Relaxed structures from a DFT study of RhO adsorbed on Rh(211)

They can include metastable forms and reference structures, such as a clean host or a free molecule. Learned potentials proposed many of the starting structures, and made any amorphous part.

A slab (ORh73), relaxed in rev-vdW-DF2 with the first 36 atoms held:
74
Lattice="10.4379 0 0 -2.0876 10.227 0 0 0 22.5" pbc="T T F"
Rh 9.394 0.852 6
Rh 7.307 2.557 6
Rh 5.219 4.261 6
Rh 3.131 5.966 6
Rh 1.044 7.67 6
Rh -1.044 9.375 6
Rh 3.479 0 6.778
Rh 1.392 1.704 6.778
Rh -0.696 3.409 6.778
Rh 7.654 5.114 6.778
Rh 5.567 6.818 6.778
Rh 3.479 8.523 6.778
Rh 5.915 0.852 7.556
Rh 3.827 2.557 7.556
Rh 1.74 4.261 7.556
Rh -0.348 5.966 7.556
Rh 8.002 7.67 7.556
Rh 5.915 9.375 7.556
Rh 0 0 8.334
Rh 8.35 1.704 8.334
Rh 6.263 3.409 8.334
Rh 4.175 5.114 8.334
Rh 2.088 6.818 8.334
Rh 0 8.523 8.334
Rh 2.436 0.852 9.112
Rh 0.348 2.557 9.112
Rh 8.698 4.261 9.112
Rh 6.611 5.966 9.112
Rh 4.523 7.67 9.112
Rh 2.436 9.375 9.112
Rh 6.959 0 9.89
Rh 4.871 1.704 9.89
Rh 2.783 3.409 9.89
Rh 0.696 5.114 9.89
Rh -1.392 6.818 9.89
Rh 6.959 8.523 9.89
Rh -1.055 9.361 10.641
Rh 9.378 0.836 10.659
Rh 7.294 2.543 10.653
Rh 5.213 4.254 10.652
Rh 3.121 5.95 10.653
Rh 1.032 7.651 10.659
Rh 1.378 1.685 11.409
Rh 9.722 3.391 11.409
Rh 7.637 5.093 11.4
Rh 5.551 6.797 11.4
Rh 3.466 8.499 11.409
Rh 1.376 10.21 11.409
Rh 5.917 0.85 12.182
Rh 3.833 2.563 12.173
Rh 1.737 4.263 12.182
Rh -0.361 5.974 12.2
Rh 7.999 7.665 12.171
Rh 5.926 9.364 12.2
Rh 10.427 0.041 12.986
Rh 8.348 1.702 13.024
Rh 6.268 3.404 13.042
Rh 4.17 5.117 13.042
Rh 2.086 6.815 13.024
Rh 0.042 8.52 12.987
Rh 0.339 2.567 13.714
Rh 8.689 4.279 13.7
Rh 6.578 5.925 13.686
Rh 4.542 7.665 13.7
Rh 2.447 9.368 13.714
Rh 2.421 0.834 13.772
Rh 4.835 1.654 14.414
Rh 2.741 3.363 14.414
Rh 0.663 5.08 14.422
Rh 4.844 10.188 14.422
Rh 9.038 6.78 14.518
Rh 6.923 8.507 14.518
Rh -1.09 9.318 15.13
O 8.192 7.903 15.94

A slab (ORh73), relaxed in rev-vdW-DF2 with the first 36 atoms held:
74
Lattice="10.4379 0 0 -2.0876 10.227 0 0 0 22.5" pbc="T T F"
Rh 9.394 0.852 6
Rh 7.307 2.557 6
Rh 5.219 4.261 6
Rh 3.131 5.966 6
Rh 1.044 7.67 6
Rh -1.044 9.375 6
Rh 3.479 0 6.778
Rh 1.392 1.704 6.778
Rh -0.696 3.409 6.778
Rh 7.654 5.114 6.778
Rh 5.567 6.818 6.778
Rh 3.479 8.523 6.778
Rh 5.915 0.852 7.556
Rh 3.827 2.557 7.556
Rh 1.74 4.261 7.556
Rh -0.348 5.966 7.556
Rh 8.002 7.67 7.556
Rh 5.915 9.375 7.556
Rh 0 0 8.334
Rh 8.35 1.704 8.334
Rh 6.263 3.409 8.334
Rh 4.175 5.114 8.334
Rh 2.088 6.818 8.334
Rh 0 8.523 8.334
Rh 2.436 0.852 9.112
Rh 0.348 2.557 9.112
Rh 8.698 4.261 9.112
Rh 6.611 5.966 9.112
Rh 4.523 7.67 9.112
Rh 2.436 9.375 9.112
Rh 6.959 0 9.89
Rh 4.871 1.704 9.89
Rh 2.783 3.409 9.89
Rh 0.696 5.114 9.89
Rh -1.392 6.818 9.89
Rh 6.959 8.523 9.89
Rh 3.126 5.948 10.643
Rh 1.037 7.652 10.642
Rh 9.379 0.84 10.652
Rh 7.301 2.551 10.652
Rh 5.212 4.247 10.656
Rh -1.06 9.357 10.656
Rh 1.373 1.681 11.401
Rh 9.723 3.388 11.403
Rh 7.638 5.097 11.401
Rh 5.549 6.795 11.408
Rh 3.461 8.499 11.405
Rh 1.379 10.205 11.399
Rh 5.912 0.85 12.176
Rh 3.835 2.549 12.177
Rh 1.735 4.263 12.173
Rh -0.361 5.965 12.192
Rh 8.009 7.666 12.204
Rh 5.911 9.37 12.179
Rh 8.35 1.702 13.04
Rh 6.264 3.41 13.044
Rh 4.173 5.108 13.025
Rh 2.116 6.795 13.019
Rh -0.01 8.553 12.973
Rh 8.344 10.224 13.024
Rh 2.422 0.855 13.702
Rh 0.339 2.554 13.695
Rh 8.697 4.251 13.705
Rh 6.615 5.96 13.705
Rh 4.516 7.656 13.711
Rh 2.404 9.353 13.758
Rh 4.828 1.654 14.415
Rh 2.759 3.361 14.41
Rh 0.723 5.069 14.431
Rh 6.895 8.506 14.421
Rh 4.826 10.18 14.411
Rh 8.973 6.772 14.525
Rh 1.022 7.633 15.172
O -0.564 7.28 16.108

A slab (ORh73), relaxed in rev-vdW-DF2 with the first 36 atoms held:
74
Lattice="10.4379 0 0 -2.0876 10.227 0 0 0 22.5" pbc="T T F"
Rh 9.394 0.852 6
Rh 7.307 2.557 6
Rh 5.219 4.261 6
Rh 3.131 5.966 6
Rh 1.044 7.67 6
Rh -1.044 9.375 6
Rh 3.479 0 6.778
Rh 1.392 1.704 6.778
Rh -0.696 3.409 6.778
Rh 7.654 5.114 6.778
Rh 5.567 6.818 6.778
Rh 3.479 8.523 6.778
Rh 5.915 0.852 7.556
Rh 3.827 2.557 7.556
Rh 1.74 4.261 7.556
Rh -0.348 5.966 7.556
Rh 8.002 7.67 7.556
Rh 5.915 9.375 7.556
Rh 0 0 8.334
Rh 8.35 1.704 8.334
Rh 6.263 3.409 8.334
Rh 4.175 5.114 8.334
Rh 2.088 6.818 8.334
Rh 0 8.523 8.334
Rh 2.436 0.852 9.112
Rh 0.348 2.557 9.112
Rh 8.698 4.261 9.112
Rh 6.611 5.966 9.112
Rh 4.523 7.67 9.112
Rh 2.436 9.375 9.112
Rh 6.959 0 9.89
Rh 4.871 1.704 9.89
Rh 2.783 3.409 9.89
Rh 0.696 5.114 9.89
Rh -1.392 6.818 9.89
Rh 6.959 8.523 9.89
Rh 9.385 0.843 10.649
Rh 1.034 7.654 10.637
Rh -1.058 9.361 10.644
Rh 7.303 2.549 10.655
Rh 5.211 4.249 10.656
Rh 3.118 5.957 10.661
Rh 1.389 1.669 11.437
Rh 9.733 3.376 11.405
Rh 7.638 5.085 11.397
Rh 5.547 6.793 11.406
Rh 3.45 8.503 11.424
Rh 1.375 10.207 11.39
Rh 5.906 0.84 12.18
Rh 3.814 2.541 12.188
Rh 1.735 4.261 12.191
Rh -0.351 5.949 12.17
Rh 7.983 7.663 12.168
Rh 5.909 9.376 12.171
Rh -0.051 8.524 12.924
Rh 8.357 1.713 13.042
Rh 6.266 3.411 13.043
Rh 4.17 5.106 13.031
Rh 2.117 6.792 13.032
Rh 8.334 10.225 13.017
Rh 0.358 2.525 13.706
Rh 8.705 4.259 13.703
Rh 6.612 5.954 13.702
Rh 4.535 7.667 13.71
Rh 2.421 0.79 13.831
Rh 2.458 9.389 13.79
Rh 4.894 1.746 14.419
Rh 2.742 3.388 14.429
Rh 9.021 6.793 14.422
Rh 6.939 8.482 14.416
Rh 4.894 10.204 14.415
Rh 0.683 5.133 14.454
Rh 0.864 7.752 15.123
O 1.151 9.75 15.281
